Relaxed structures: Pm-3m Fe4N(110) on F-43m AlSb(110)

4 cells of Fe4N(110) on 3 of AlSb(110), with [001] along [1-1-2]; the film is strained by −0.4% and −0.4% in the plane and +0.4% along its normal. The learned potential PET-MAD placed the film on the substrate, for up to three pairs of terminations. DFT then relaxed up to 6 Å on each side of the interface, with the rest of the substrate held and the rest of the film rigid, and the same atoms of each slab alone.

The interface (33 Al, 80 Fe, 20 N and 33 Sb atoms), relaxed in r2SCAN+rVV10:
166
Lattice="4.3594 6.1652 0 -8.7189 6.1652 0 0 0 50.4" pbc="T T F"
Sb -2.184 1.735 7.452
Sb -6.543 7.9 7.452
Sb -2.184 7.9 7.452
Al -0.007 0.486 8.262
Al -4.366 6.652 8.262
Al -0.007 6.652 8.262
Al -2.177 3.056 9.779
Al -6.537 9.221 9.779
Al -2.177 9.221 9.779
Sb -4.357 4.606 9.918
Sb 0.002 4.606 9.918
Sb -4.357 10.772 9.918
Sb -2.178 1.57 12.032
Sb -6.538 7.736 12.032
Sb -2.178 7.736 12.032
Al -0.001 0.02 12.078
Al -4.36 6.186 12.078
Al -0.001 6.186 12.078
Al -2.18 3.083 14.235
Al 2.18 3.083 14.235
Sb -4.359 4.624 14.235
Sb 0 4.624 14.235
Al -2.18 9.248 14.235
Sb -4.359 10.789 14.235
Al 0 0 16.414
Sb -2.18 1.541 16.414
Al -4.359 6.165 16.414
Al 0 6.165 16.414
Sb -6.539 7.707 16.414
Sb -2.18 7.707 16.414
Al -2.18 3.083 18.594
Al 2.18 3.083 18.594
Sb -4.359 4.624 18.594
Sb 0 4.624 18.594
Al -2.18 9.248 18.594
Sb -4.359 10.789 18.594
Al 0 0 20.774
Sb -2.18 1.541 20.774
Al -4.359 6.165 20.774
Al 0 6.165 20.774
Sb -6.539 7.707 20.774
Sb -2.18 7.707 20.774
Al -2.18 3.083 22.953
Al 2.18 3.083 22.953
Sb -4.359 4.624 22.953
Sb 0 4.624 22.953
Al -2.18 9.248 22.953
Sb -4.359 10.789 22.953
Al -0.073 0.06 25.075
Al -4.288 6.259 25.053
Sb -6.569 7.666 25.073
Sb -2.062 7.7 25.096
Al 0.021 6.072 25.206
Sb 2.117 7.748 25.252
Sb -4.318 10.633 27.027
Al -1.976 9.415 27.102
Al 2.091 3.123 27.151
Sb -4.191 4.845 27.267
Sb -0.109 4.632 27.493
Al -2.195 2.873 27.672
Sb 2.164 6.517 29.415
Sb -6.663 7.899 29.436
Al -2.213 4.84 29.521
Al -4.423 11.022 29.616
Al -4.543 6.257 29.727
Sb -1.723 8.841 29.711
Fe -1.997 2.607 30.656
Fe 0.078 5.441 30.678
Fe -4.169 8.684 30.839
Fe -6.622 5.051 30.912
Fe -0.017 1.013 31.088
Fe 2.066 4.034 31.078
Fe -2.491 6.769 31.074
Fe -4.346 4.196 31.156
N -3.145 3.053 32.197
Fe -1.981 4.558 32.186
N -7.475 6.163 32.242
N -0.963 6.158 32.177
Fe 2.217 6.276 32.205
Fe 0.122 3.128 32.289
Fe -6.391 7.709 32.266
Fe 0.045 7.742 32.265
N -5.339 9.269 32.254
Fe -4.33 10.865 32.276
Fe -4.361 6.22 32.426
Fe -2.122 9.196 32.395
Fe -1.985 2.28 33.502
Fe 0.201 5.366 33.496
Fe 0.178 0.743 33.61
Fe -4.141 3.803 33.638
Fe 2.347 3.847 33.619
Fe -6.412 5.317 33.584
Fe -2.03 6.804 33.623
Fe -4.225 8.463 33.591
N -0.928 1.518 34.919
N -5.29 4.571 34.935
Fe -1.96 4.55 34.916
N 1.25 4.609 34.926
Fe 2.355 6.136 34.92
Fe -6.357 7.647 34.92
Fe 0.195 7.643 34.88
N -3.114 7.658 34.929
Fe -4.175 10.741 34.933
Fe 0.19 3.042 34.951
Fe -4.197 6.112 34.996
Fe -2 9.179 34.973
Fe 0.177 0.731 36.272
Fe -2.003 2.272 36.272
Fe -4.183 3.813 36.272
Fe 2.357 3.813 36.272
Fe -6.362 5.354 36.272
Fe 0.177 5.354 36.272
Fe -2.003 6.896 36.272
Fe -4.182 8.437 36.272
N -3.093 3.042 37.617
Fe 0.177 3.042 37.617
Fe -2.003 4.584 37.617
N -7.452 6.125 37.617
Fe -4.183 6.125 37.617
N -0.913 6.125 37.617
Fe 2.357 6.125 37.617
Fe -6.362 7.666 37.617
Fe 0.177 7.666 37.617
N -5.272 9.208 37.617
Fe -2.003 9.208 37.617
Fe -4.183 10.749 37.617
Fe 0.177 0.731 38.963
Fe -2.003 2.272 38.963
Fe -4.183 3.813 38.963
Fe 2.357 3.813 38.963
Fe -6.362 5.354 38.963
Fe 0.177 5.354 38.963
Fe -2.003 6.896 38.963
Fe -4.182 8.437 38.963
N -0.913 1.501 40.308
Fe 0.177 3.042 40.308
N -5.272 4.584 40.308
Fe -2.003 4.584 40.308
N 1.267 4.584 40.308
Fe -4.183 6.125 40.308
Fe 2.357 6.125 40.308
Fe -6.362 7.666 40.308
N -3.093 7.666 40.308
Fe 0.177 7.666 40.308
Fe -2.003 9.208 40.308
Fe -4.183 10.749 40.308
Fe 0.177 0.731 41.653
Fe -2.003 2.272 41.653
Fe -4.183 3.813 41.653
Fe 2.357 3.813 41.653
Fe -6.362 5.354 41.653
Fe 0.177 5.354 41.653
Fe -2.003 6.896 41.653
Fe -4.182 8.437 41.653
N -3.093 3.042 42.998
Fe 0.177 3.042 42.998
Fe -2.003 4.584 42.998
N -7.452 6.125 42.998
Fe -4.183 6.125 42.998
N -0.913 6.125 42.998
Fe 2.357 6.125 42.998
Fe -6.362 7.666 42.998
Fe 0.177 7.666 42.998
N -5.272 9.208 42.998
Fe -2.003 9.208 42.998
Fe -4.183 10.749 42.998

The strained slab of Pm-3m Fe4N(110) alone (80 Fe and 20 N atoms), relaxed in r2SCAN+rVV10:
100
Lattice="4.3594 6.1652 0 -8.7189 6.1652 0 0 0 25.6" pbc="T T F"
Fe -0.005 0.983 6.913
Fe -1.909 2.294 6.869
Fe 2.16 4.045 6.914
Fe -4.355 4.05 6.866
Fe -6.249 5.375 6.916
Fe 0.287 5.401 6.87
Fe -2.183 7.123 6.864
Fe -4.063 8.466 6.915
N -3.132 3.176 8.012
N -7.49 6.26 8.034
N -0.952 6.26 8.012
N -5.31 9.342 8.034
Fe 0.128 3.185 8.128
Fe -2.027 4.708 8.121
Fe -4.204 6.248 8.127
Fe 2.307 6.268 8.128
Fe 0.125 7.81 8.133
Fe -2.032 9.335 8.127
Fe -6.387 7.792 8.166
Fe -4.232 10.892 8.154
Fe -4.199 3.936 9.45
Fe -2.023 7.014 9.45
Fe 0.154 0.853 9.463
Fe -2.064 2.423 9.451
Fe 2.334 3.938 9.463
Fe -6.42 5.499 9.463
Fe 0.114 5.505 9.451
Fe -4.237 8.586 9.464
N -0.956 1.638 10.785
Fe 0.14 3.176 10.799
N -5.309 4.717 10.785
Fe -2.041 4.718 10.796
N 1.224 4.721 10.785
Fe -4.219 6.258 10.798
Fe 2.311 6.264 10.799
Fe -6.401 7.801 10.81
N -3.13 7.8 10.785
Fe 0.134 7.804 10.797
Fe -2.046 9.345 10.799
Fe -4.225 10.886 10.809
Fe 0.137 0.866 12.127
Fe -2.043 2.407 12.127
Fe -4.223 3.948 12.127
Fe 2.316 3.948 12.127
Fe -6.402 5.49 12.127
Fe 0.137 5.49 12.127
Fe -2.043 7.031 12.127
Fe -4.223 8.572 12.127
N -3.133 3.178 13.473
Fe 0.137 3.178 13.473
Fe -2.043 4.719 13.473
N -7.492 6.26 13.473
Fe -4.223 6.26 13.473
N -0.953 6.26 13.473
Fe 2.316 6.26 13.473
Fe -6.402 7.802 13.473
Fe 0.137 7.802 13.473
N -5.313 9.343 13.473
Fe -2.043 9.343 13.473
Fe -4.223 10.884 13.473
Fe 0.137 0.866 14.818
Fe -2.043 2.407 14.818
Fe -4.223 3.948 14.818
Fe 2.316 3.948 14.818
Fe -6.402 5.49 14.818
Fe 0.137 5.49 14.818
Fe -2.043 7.031 14.818
Fe -4.223 8.572 14.818
N -0.953 1.637 16.163
Fe 0.137 3.178 16.163
N -5.313 4.719 16.163
Fe -2.043 4.719 16.163
N 1.227 4.719 16.163
Fe -4.223 6.26 16.163
Fe 2.316 6.26 16.163
Fe -6.402 7.802 16.163
N -3.133 7.802 16.163
Fe 0.137 7.802 16.163
Fe -2.043 9.343 16.163
Fe -4.223 10.884 16.163
Fe 0.137 0.866 17.508
Fe -2.043 2.407 17.508
Fe -4.223 3.948 17.508
Fe 2.316 3.948 17.508
Fe -6.402 5.49 17.508
Fe 0.137 5.49 17.508
Fe -2.043 7.031 17.508
Fe -4.223 8.572 17.508
N -3.133 3.178 18.853
Fe 0.137 3.178 18.853
Fe -2.043 4.719 18.853
N -7.492 6.26 18.853
Fe -4.223 6.26 18.853
N -0.953 6.26 18.853
Fe 2.316 6.26 18.853
Fe -6.402 7.802 18.853
Fe 0.137 7.802 18.853
N -5.313 9.343 18.853
Fe -2.043 9.343 18.853
Fe -4.223 10.884 18.853

The interface (33 Al, 80 Fe, 20 N and 33 Sb atoms), relaxed in r2SCAN+rVV10:
166
Lattice="4.3594 6.1652 0 -8.7189 6.1652 0 0 0 50.4" pbc="T T F"
Sb -2.184 1.735 7.197
Sb -6.543 7.9 7.197
Sb -2.184 7.9 7.197
Al -0.007 0.486 8.007
Al -4.366 6.652 8.007
Al -0.007 6.652 8.007
Al -2.177 3.056 9.525
Al -6.537 9.221 9.525
Al -2.177 9.221 9.525
Sb -4.357 4.606 9.664
Sb 0.002 4.606 9.664
Sb -4.357 10.772 9.664
Al -0.001 0.02 11.823
Sb -2.178 1.57 11.778
Al -4.36 6.186 11.823
Al -0.001 6.186 11.823
Sb -6.538 7.736 11.778
Sb -2.178 7.736 11.778
Al -2.18 3.083 13.98
Al 2.18 3.083 13.98
Sb -4.359 4.624 13.98
Sb 0 4.624 13.98
Al -2.18 9.248 13.98
Sb -4.359 10.789 13.98
Al 0 0 16.16
Sb -2.18 1.541 16.16
Al -4.359 6.165 16.16
Al 0 6.165 16.16
Sb -6.539 7.707 16.16
Sb -2.18 7.707 16.16
Al -2.18 3.083 18.34
Al 2.18 3.083 18.34
Sb -4.359 4.624 18.34
Sb 0 4.624 18.34
Al -2.18 9.248 18.34
Sb -4.359 10.789 18.34
Al 0 0 20.519
Sb -2.18 1.541 20.519
Al -4.359 6.165 20.519
Al 0 6.165 20.519
Sb -6.539 7.707 20.519
Sb -2.18 7.707 20.519
Al -2.18 3.083 22.699
Al 2.18 3.083 22.699
Sb -4.359 4.624 22.699
Sb 0 4.624 22.699
Al -2.18 9.248 22.699
Sb -4.359 10.789 22.699
Al -0.061 0.093 24.741
Sb -6.471 7.53 24.68
Al -0.009 6.324 24.793
Sb -2.174 1.665 24.932
Al -4.273 6.015 24.996
Sb -2.254 7.778 25.048
Al -6.38 9.32 26.549
Sb -0.012 4.673 26.933
Sb -4.309 10.918 26.878
Sb -4.394 4.372 27.23
Al -2.021 2.913 27.362
Al -2.312 9.095 27.545
Sb 2.486 6.368 28.416
Sb -5.345 7.577 28.569
Al 0.888 2.787 28.695
Sb -1.261 6.612 29.204
Al -3.297 3.686 29.718
Fe 0.749 4.993 29.73
Fe -5.873 5.229 29.726
Fe -1.249 2.306 29.771
Al -8.001 6.513 29.81
Fe -3.367 8.713 29.838
N -4.568 4.481 30.933
Fe 0.85 7.434 30.94
Fe 2.889 5.95 31.018
N 1.895 4.374 31.075
Fe -1.257 4.458 31.103
N -2.436 7.586 31.095
Fe -1.166 9.005 31.12
N -0.325 1.321 31.165
Fe 0.871 2.811 31.228
Fe -3.387 5.968 31.194
Fe -5.729 7.414 31.215
Fe -3.409 10.642 31.254
Fe -1.493 2.094 32.401
Fe -3.521 3.685 32.385
Fe 0.829 5.215 32.42
Fe -1.315 6.807 32.402
Fe -3.525 8.352 32.429
Fe -5.677 9.848 32.362
Fe -5.653 5.184 32.458
Fe -8.016 6.689 32.534
N -2.485 2.911 33.779
Fe 0.791 2.891 33.795
Fe -1.358 4.434 33.765
N -6.807 5.975 33.79
Fe -3.534 6.019 33.768
N -0.28 5.986 33.769
Fe 2.937 5.957 33.798
Fe -5.751 7.543 33.797
Fe 0.769 7.547 33.784
N -4.655 9.08 33.777
Fe -1.364 9.103 33.782
Fe -3.549 10.607 33.858
Fe -1.401 2.12 35.12
Fe -3.567 3.706 35.111
Fe -5.738 5.242 35.147
Fe 0.785 5.225 35.134
Fe -7.927 6.753 35.141
Fe -1.384 6.774 35.114
Fe -3.564 8.316 35.133
Fe -5.761 9.846 35.121
N -0.298 1.373 36.472
Fe 0.792 2.914 36.472
N -4.657 4.456 36.472
Fe -1.388 4.456 36.472
N 1.882 4.456 36.472
Fe -3.568 5.997 36.472
Fe 2.972 5.997 36.472
Fe -5.747 7.538 36.472
N -2.478 7.538 36.472
Fe 0.792 7.538 36.472
Fe -1.388 9.08 36.472
Fe -3.568 10.621 36.472
Fe -1.388 2.144 37.817
Fe -3.568 3.685 37.817
Fe -5.747 5.226 37.817
Fe 0.792 5.226 37.817
Fe -7.927 6.768 37.817
Fe -1.388 6.768 37.817
Fe -3.568 8.309 37.817
Fe -5.747 9.85 37.817
N -2.478 2.914 39.162
Fe 0.792 2.914 39.162
Fe -1.388 4.456 39.162
N -6.837 5.997 39.162
Fe -3.568 5.997 39.162
N -0.298 5.997 39.162
Fe 2.972 5.997 39.162
Fe -5.747 7.538 39.162
Fe 0.792 7.538 39.162
N -4.657 9.08 39.162
Fe -1.388 9.08 39.162
Fe -3.568 10.621 39.162
Fe -1.388 2.144 40.507
Fe -3.568 3.685 40.507
Fe -5.747 5.226 40.507
Fe 0.792 5.226 40.507
Fe -7.927 6.768 40.507
Fe -1.388 6.768 40.507
Fe -3.568 8.309 40.507
Fe -5.747 9.85 40.507
N -0.298 1.373 41.852
Fe 0.792 2.914 41.852
N -4.657 4.456 41.852
Fe -1.388 4.456 41.852
N 1.882 4.456 41.852
Fe -3.568 5.997 41.852
Fe 2.972 5.997 41.852
Fe -5.747 7.538 41.852
N -2.478 7.538 41.852
Fe 0.792 7.538 41.852
Fe -1.388 9.08 41.852
Fe -3.568 10.621 41.852
Fe -1.388 2.144 43.198
Fe -5.747 5.226 43.198
Fe 0.792 5.226 43.198
Fe -3.568 8.309 43.198

The strained slab of Pm-3m Fe4N(110) alone (80 Fe and 20 N atoms), relaxed in r2SCAN+rVV10:
100
Lattice="4.3594 6.1652 0 -8.7189 6.1652 0 0 0 26.88" pbc="T T F"
Fe -1.505 2.201 7.166
Fe -5.865 5.284 7.166
Fe 0.674 5.283 7.166
Fe -3.685 8.366 7.166
N -0.096 1.203 7.952
N -4.455 4.285 7.952
N 2.084 4.285 7.952
N -2.275 7.368 7.952
Fe 1.031 2.718 8.086
Fe -3.328 5.8 8.087
Fe 3.211 5.8 8.086
Fe -1.149 8.883 8.086
Fe -1.072 4.204 8.444
Fe -5.431 7.286 8.443
Fe 1.108 7.286 8.443
Fe -3.252 10.369 8.443
Fe -3.326 3.486 9.233
Fe -7.685 6.569 9.233
Fe -1.146 6.569 9.233
Fe -5.506 9.652 9.233
Fe -1.105 1.912 9.574
Fe -5.465 4.995 9.574
Fe 1.075 4.995 9.574
Fe -3.285 8.077 9.574
Fe 0.961 2.76 10.7
Fe -3.398 5.843 10.7
Fe 3.141 5.843 10.7
Fe -1.219 8.925 10.7
N -2.347 2.789 10.755
Fe -1.249 4.324 10.847
N -6.707 5.871 10.755
N -0.167 5.871 10.755
Fe -5.608 7.406 10.847
Fe 0.931 7.406 10.847
N -4.527 8.954 10.755
Fe -3.429 10.489 10.847
Fe -3.498 3.599 12.037
Fe -7.858 6.682 12.037
Fe -1.319 6.682 12.037
Fe -5.678 9.765 12.037
Fe -1.301 2.047 12.14
Fe -5.661 5.129 12.14
Fe 0.879 5.129 12.14
Fe -3.481 8.212 12.14
N -0.197 1.265 13.44
Fe 0.893 2.807 13.44
N -4.556 4.348 13.44
Fe -1.287 4.348 13.44
N 1.983 4.348 13.44
Fe -3.467 5.889 13.44
Fe 3.073 5.889 13.44
Fe -5.646 7.431 13.44
N -2.377 7.431 13.44
Fe 0.893 7.431 13.44
Fe -1.287 8.972 13.44
Fe -3.467 10.513 13.44
Fe -1.287 2.036 14.785
Fe -3.467 3.577 14.785
Fe -5.646 5.119 14.785
Fe 0.893 5.119 14.785
Fe -7.826 6.66 14.785
Fe -1.287 6.66 14.785
Fe -3.467 8.201 14.785
Fe -5.646 9.743 14.785
N -2.377 2.807 16.13
Fe 0.893 2.807 16.13
Fe -1.287 4.348 16.13
N -6.736 5.889 16.13
Fe -3.467 5.889 16.13
N -0.197 5.889 16.13
Fe 3.073 5.889 16.13
Fe -5.646 7.431 16.13
Fe 0.893 7.431 16.13
N -4.556 8.972 16.13
Fe -1.287 8.972 16.13
Fe -3.467 10.513 16.13
Fe -1.287 2.036 17.476
Fe -3.467 3.577 17.476
Fe -5.646 5.119 17.476
Fe 0.893 5.119 17.476
Fe -7.826 6.66 17.476
Fe -1.287 6.66 17.476
Fe -3.467 8.201 17.476
Fe -5.646 9.743 17.476
N -0.197 1.265 18.821
Fe 0.893 2.807 18.821
N -4.556 4.348 18.821
Fe -1.287 4.348 18.821
N 1.983 4.348 18.821
Fe -3.467 5.889 18.821
Fe 3.073 5.889 18.821
Fe -5.646 7.431 18.821
N -2.377 7.431 18.821
Fe 0.893 7.431 18.821
Fe -1.287 8.972 18.821
Fe -3.467 10.513 18.821
Fe -1.287 2.036 20.166
Fe -5.646 5.119 20.166
Fe 0.893 5.119 20.166
Fe -3.467 8.201 20.166

The strained slab of Pm-3m Fe4N(110) alone (80 Fe and 20 N atoms), relaxed in r2SCAN+rVV10:
100
Lattice="4.3594 6.1652 0 -8.7189 6.1652 0 0 0 25.6" pbc="T T F"
N -2.183 3.122 6.691
N -6.542 6.204 6.691
N -0.003 6.204 6.691
N -4.363 9.287 6.691
Fe -0.969 4.576 6.752
Fe -5.329 7.658 6.752
Fe 1.21 7.658 6.752
Fe -3.149 10.741 6.752
Fe 1.152 3.076 7.144
Fe -3.208 6.158 7.144
Fe 3.331 6.158 7.144
Fe -1.028 9.241 7.144
Fe -1.074 2.338 8.02
Fe -5.433 5.42 8.02
Fe 1.106 5.42 8.02
Fe -3.254 8.503 8.02
Fe -3.232 3.863 8.074
Fe -7.591 6.946 8.074
Fe -1.052 6.946 8.074
Fe -5.412 10.028 8.074
N 0 1.578 9.436
N -4.36 4.661 9.436
Fe -1.099 4.667 9.365
N 2.18 4.661 9.436
Fe -5.458 7.75 9.365
N -2.18 7.743 9.436
Fe 1.081 7.75 9.365
Fe -3.278 10.832 9.365
Fe 1.078 3.128 9.492
Fe -3.282 6.211 9.492
Fe 3.257 6.211 9.492
Fe -1.102 9.293 9.492
Fe -1.112 2.365 10.763
Fe -3.28 3.897 10.793
Fe -5.472 5.447 10.763
Fe 1.068 5.447 10.763
Fe -7.639 6.98 10.793
Fe -1.1 6.98 10.793
Fe -3.292 8.53 10.763
Fe -5.46 10.062 10.793
N -2.186 3.124 12.127
Fe 1.084 3.124 12.127
Fe -1.096 4.665 12.127
N -6.545 6.206 12.127
Fe -3.275 6.206 12.127
N -0.006 6.206 12.127
Fe 3.264 6.206 12.127
Fe -5.455 7.748 12.127
Fe 1.084 7.748 12.127
N -4.365 9.289 12.127
Fe -1.096 9.289 12.127
Fe -3.275 10.83 12.127
Fe -1.096 2.353 13.473
Fe -3.275 3.894 13.473
Fe -5.455 5.436 13.473
Fe 1.084 5.436 13.473
Fe -7.635 6.977 13.473
Fe -1.096 6.977 13.473
Fe -3.275 8.518 13.473
Fe -5.455 10.06 13.473
N -0.006 1.582 14.818
Fe 1.084 3.124 14.818
N -4.365 4.665 14.818
Fe -1.096 4.665 14.818
N 2.174 4.665 14.818
Fe -3.275 6.206 14.818
Fe 3.264 6.206 14.818
Fe -5.455 7.748 14.818
N -2.186 7.748 14.818
Fe 1.084 7.748 14.818
Fe -1.096 9.289 14.818
Fe -3.275 10.83 14.818
Fe -1.096 2.353 16.163
Fe -3.275 3.894 16.163
Fe -5.455 5.436 16.163
Fe 1.084 5.436 16.163
Fe -7.635 6.977 16.163
Fe -1.096 6.977 16.163
Fe -3.275 8.518 16.163
Fe -5.455 10.06 16.163
N -2.186 3.124 17.508
Fe 1.084 3.124 17.508
Fe -1.096 4.665 17.508
N -6.545 6.206 17.508
Fe -3.275 6.206 17.508
N -0.006 6.206 17.508
Fe 3.264 6.206 17.508
Fe -5.455 7.748 17.508
Fe 1.084 7.748 17.508
N -4.365 9.289 17.508
Fe -1.096 9.289 17.508
Fe -3.275 10.83 17.508
Fe -1.096 2.353 18.853
Fe -3.275 3.894 18.853
Fe -5.455 5.436 18.853
Fe 1.084 5.436 18.853
Fe -7.635 6.977 18.853
Fe -1.096 6.977 18.853
Fe -3.275 8.518 18.853
Fe -5.455 10.06 18.853
